Relaxed structures: I4/mcm W2B(001) on Pnma SrSnO3(010)

1 cell of W2B(001) on 1 of SrSnO3(010), with [100] along [001]; the film is strained by +3.2% and +3.2% in the plane and −2.1% along its normal. The learned potential PET-MAD placed the film on the substrate, for up to three pairs of terminations. DFT then relaxed up to 6 Å on each side of the interface, with the rest of the substrate held and the rest of the film rigid, and the same atoms of each slab alone.

The interface (10 B, 30 O, 10 Sn, 10 Sr and 20 W atoms), relaxed in r2SCAN+rVV10:
80
Lattice="5.7181 0 0 0 5.7189 0 0 0 44.8" pbc="T T F"
O 0.296 0.087 7.054
O 2.564 2.946 7.055
Sr 0.093 2.667 7.229
Sr 2.773 5.524 7.229
O 4.036 1.17 8.854
O 4.541 4.031 8.85
Sn 2.87 2.846 9.068
Sn 5.71 5.705 9.066
O 1.186 1.665 9.346
O 1.673 4.523 9.345
Sr 2.837 0.162 11.124
O 3.232 2.777 11.097
Sr 0.023 3.024 11.124
O 5.347 5.635 11.096
O 1.242 1.615 12.836
O 1.617 4.475 12.836
Sn 0 0 13.118
Sn 2.859 2.859 13.118
O 4.101 1.244 13.4
O 4.476 4.103 13.4
O 0.38 0.071 15.138
Sr 5.689 2.712 15.138
O 2.479 2.93 15.138
Sr 2.888 5.571 15.138
O 4.101 1.244 16.876
O 4.476 4.103 16.876
Sn 0 0 17.159
Sn 2.859 2.859 17.159
O 1.242 1.615 17.441
O 1.617 4.475 17.441
Sr 2.83 0.148 19.179
O 3.24 2.789 19.179
Sr 0.029 3.007 19.179
O 5.338 5.648 19.179
O 1.273 1.588 20.908
O 1.586 4.448 20.907
Sn 0.011 0.005 21.204
Sn 2.849 2.864 21.203
O 4.15 1.295 21.455
O 4.428 4.154 21.455
Sr 5.681 2.758 23.092
Sr 2.897 5.614 23.092
O 0.471 0.038 23.261
O 2.39 2.901 23.259
O 4.252 1.367 24.611
O 4.327 4.226 24.619
Sn 3.054 2.822 25.297
Sn 5.52 5.685 25.299
O 2.306 0.413 26.906
O 0.567 3.265 26.911
W 1.98 2.22 27.98
W 0.885 5.083 27.971
W 3.99 0.252 28.06
W 4.608 3.096 28.063
B 2.811 4.132 29.093
B 0.057 1.265 29.177
W 1.924 0.288 30.25
W 3.821 2.237 30.329
W 0.962 3.175 30.256
W 4.74 5.073 30.328
B 0.03 1.265 31.377
B 2.838 4.128 31.531
W 3.832 0.348 32.623
W 1.868 2.228 32.612
W 4.771 3.175 32.627
W 0.956 5.124 32.611
B 2.856 4.139 33.675
B 5.717 1.28 33.817
W 1.891 0.298 34.941
W 3.819 2.259 34.943
W 0.978 3.176 34.942
W 4.734 5.104 34.943
B 5.715 1.279 35.995
B 2.857 4.137 36.039
W 3.85 0.287 37.236
W 1.868 2.269 37.233
W 4.724 3.148 37.235
W 0.988 5.129 37.233
B 5.715 1.28 37.881
B 2.856 4.136 37.902

The strained slab of I4/mcm W2B(001) alone (10 B and 20 W atoms), relaxed in r2SCAN+rVV10:
30
Lattice="5.7181 0 0 0 5.7189 0 0 0 23.04" pbc="T T F"
W 3.95 0.214 6.605
W 1.779 2.015 6.607
W 4.821 2.889 6.605
W 0.902 5.061 6.607
B 2.863 3.975 7.312
B 0.003 1.116 7.859
W 1.914 0.083 8.828
W 3.812 2.151 8.828
W 1.038 3.026 8.828
W 4.688 4.925 8.828
B 0.004 1.117 9.895
B 2.862 3.976 10.142
W 3.851 0.177 11.171
W 1.875 2.057 11.171
W 4.782 2.987 11.171
W 0.943 4.964 11.171
B 2.863 3.976 12.222
B 0.005 1.117 12.363
W 1.897 0.135 13.488
W 3.826 2.095 13.489
W 0.985 3.013 13.488
W 4.74 4.941 13.49
B 0.003 1.116 14.542
B 2.864 3.974 14.586
W 3.856 0.124 15.782
W 1.875 2.106 15.78
W 4.73 2.985 15.781
W 0.994 4.966 15.779
B 0.003 1.117 16.427
B 2.862 3.973 16.449

The interface (10 B, 30 O, 10 Sn, 10 Sr and 20 W atoms), relaxed in r2SCAN+rVV10:
80
Lattice="5.7181 0 0 0 5.7189 0 0 0 44.8" pbc="T T F"
O 0.296 0.087 7.052
O 2.564 2.946 7.053
Sr 0.093 2.667 7.227
Sr 2.773 5.524 7.228
O 4.541 4.031 8.848
O 4.036 1.17 8.852
Sn 2.87 2.846 9.066
Sn 5.71 5.705 9.064
O 1.186 1.665 9.345
O 1.673 4.523 9.343
Sr 2.837 0.162 11.122
O 3.232 2.777 11.095
Sr 0.023 3.024 11.122
O 5.347 5.635 11.094
O 1.242 1.615 12.834
O 1.617 4.475 12.834
Sn 0 0 13.116
Sn 2.859 2.859 13.116
O 4.101 1.244 13.398
O 4.476 4.103 13.398
O 0.38 0.071 15.136
Sr 5.689 2.712 15.136
O 2.479 2.93 15.136
Sr 2.888 5.571 15.136
O 4.101 1.244 16.874
O 4.476 4.103 16.874
Sn 0 0 17.157
Sn 2.859 2.859 17.157
O 1.242 1.615 17.439
O 1.617 4.475 17.439
Sr 2.83 0.148 19.177
O 3.24 2.789 19.177
Sr 0.029 3.007 19.177
O 5.338 5.648 19.177
O 1.264 1.577 20.904
O 1.585 4.447 20.895
Sn 2.851 2.852 21.197
Sn 5.714 5.708 21.207
O 4.115 1.254 21.422
O 4.455 4.113 21.425
Sr 5.707 2.673 23.092
Sr 2.84 5.547 23.07
O 2.374 2.975 23.216
O 0.449 0.112 23.272
O 4.09 1.31 24.495
O 4.424 4.156 24.485
Sn 3.054 2.878 25.184
Sn 5.452 5.695 25.242
O 1.078 2.107 25.657
O 1.812 4.695 25.668
B 3.287 1.001 27.186
W 1.243 1.856 27.517
W 2.22 4.834 27.518
W 5.042 0.056 27.968
W 3.999 2.885 27.969
B 0.354 3.749 28.736
B 3.118 0.916 29.044
W 2.152 2.833 30.049
W 5.112 1.906 30.127
W 1.278 5.619 30.054
W 4.148 4.697 30.156
B 3.147 0.956 31.258
B 0.31 3.812 31.306
W 1.238 1.953 32.411
W 4.151 2.88 32.41
W 2.168 4.769 32.413
W 5.067 5.688 32.412
B 3.157 0.962 33.483
B 0.299 3.821 33.568
W 5.035 1.947 34.757
W 2.169 2.841 34.756
W 4.139 4.799 34.756
W 1.277 5.697 34.755
B 3.155 0.961 35.853
B 0.297 3.821 36.029
W 4.994 0.001 37.003
W 1.318 1.919 37.003
W 4.122 2.792 37.006
W 2.201 4.843 37
B 3.155 0.958 37.735

The strained slab of I4/mcm W2B(001) alone (10 B and 20 W atoms), relaxed in r2SCAN+rVV10:
30
Lattice="5.7181 0 0 0 5.7189 0 0 0 24" pbc="T T F"
B 3.053 0.854 6.661
W 1.211 1.813 7.42
W 4.013 2.696 7.419
W 2.094 4.731 7.42
W 4.896 5.613 7.42
B 0.195 3.713 8.422
B 3.053 0.854 8.547
W 4.924 1.839 9.664
W 2.068 2.724 9.666
W 4.039 4.702 9.665
W 1.183 5.586 9.666
B 0.196 3.714 10.832
B 3.052 0.854 10.928
W 1.135 1.844 11.996
W 4.048 2.771 11.995
W 2.065 4.659 11.999
W 4.964 5.579 11.998
B 3.054 0.852 13.068
B 0.196 3.711 13.154
W 4.931 1.837 14.343
W 2.066 2.731 14.341
W 4.036 4.689 14.342
W 1.174 5.588 14.34
B 3.052 0.852 15.438
B 0.194 3.712 15.615
W 1.215 1.81 16.589
W 4.019 2.683 16.592
W 2.098 4.734 16.585
W 4.89 5.61 16.588
B 3.052 0.848 17.321
